Relaxed surfaces of HgTl3 (Pm-3m)

Miller indices refer to the conventional cell with roughly a = 4.8 Å. A slab's termination, or an adsorbate's site, needn't be the most stable one. Unless it was free, the lattice is the bulk crystal's, which may come from another functional.

A (111) slab (6 Hg and 18 Tl atoms), relaxed in r2SCAN:
24
Lattice="6.879 0 0 3.4395 5.9573 0 0 0 28.4416" pbc="T T F"
Tl 5.161 2.979 7.149
Tl 8.597 2.979 7.149
Tl 6.879 5.956 7.149
Hg 0 0 7.282
Hg 6.879 3.972 9.875
Tl 1.736 1.002 10.039
Tl 5.143 1.002 10.039
Tl 3.439 3.953 10.039
Hg 3.439 1.986 12.838
Tl 6.879 1.991 12.816
Tl 5.164 4.962 12.816
Tl 8.594 4.962 12.816
Hg 0 0 15.604
Tl 5.164 2.981 15.626
Tl 8.594 2.981 15.626
Tl 6.879 5.952 15.626
Tl 1.703 0.983 18.402
Tl 5.176 0.983 18.402
Tl 3.439 3.99 18.402
Hg 6.879 3.972 18.567
Hg 3.439 1.986 21.16
Tl 6.879 1.987 21.293
Tl 5.161 4.964 21.293
Tl 8.597 4.964 21.293

A (100) slab (3 Hg and 9 Tl atoms), relaxed in r2SCAN with the first 4 atoms held:
12
Lattice="4.8642 0 0 0 4.8642 0 0 0 26.5604" pbc="T T F"
Hg 0 0 12.064
Tl 2.432 2.432 12.064
Tl 2.432 0 14.496
Tl 0 2.432 14.496
Hg 0 0 7.161
Tl 2.432 2.432 7.208
Tl 2.432 0 9.709
Tl 0 2.432 9.709
Tl 2.432 2.432 16.818
Hg 0 0 16.969
Tl 2.432 0 19.216
Tl 0 2.432 19.216
